Relaxed crystal structures

BaCN2 (Immm), relaxed in r2SCAN+rVV10:
{"group": "Immm", "cell": {"a": 4.357, "b": 5.826, "c": 5.911}, "sites": [["Ba", "2a", 0, 0, 0], ["C", "2d", 0.5, 0, 0.5], ["N", "4j", 0.5, 0, 0.2919]]}

BaCN2 (Pnma), relaxed in r2SCAN+rVV10:
{"group": "Pnma", "cell": {"a": 12.191, "b": 4.304, "c": 5.86}, "sites": [["Ba", "4c", 0.133, 0.25, 0.1617], ["C", "4c", 0.1212, 0.75, 0.658], ["N", "4c", 0.0974, 0.75, 0.8624], ["N", "4c", 0.1506, 0.75, 0.457]]}

BaCN2 (R3c), relaxed in r2SCAN+rVV10:
{"group": "R3c", "cell": {"a": 14.703, "c": 7.442}, "sites": [["Ba", "18b", 0.2136, 0.0163, 0.26], ["C", "18b", 0.7821, -0.0032, 0.2581], ["N", "18b", 0.7869, 0.9571, 0.401], ["N", "18b", 0.7825, 0.0405, 0.117]]}

BaHgO2 (Pnnm), relaxed in r2SCAN+rVV10:
{"group": "Pnnm", "cell": {"a": 6.094, "b": 6.827, "c": 3.948}, "sites": [["Ba", "2a", 0, 0, 0], ["Hg", "2c", 0, 0.5, 0], ["O", "4g", 0.2624, 0.3275, 0]]}
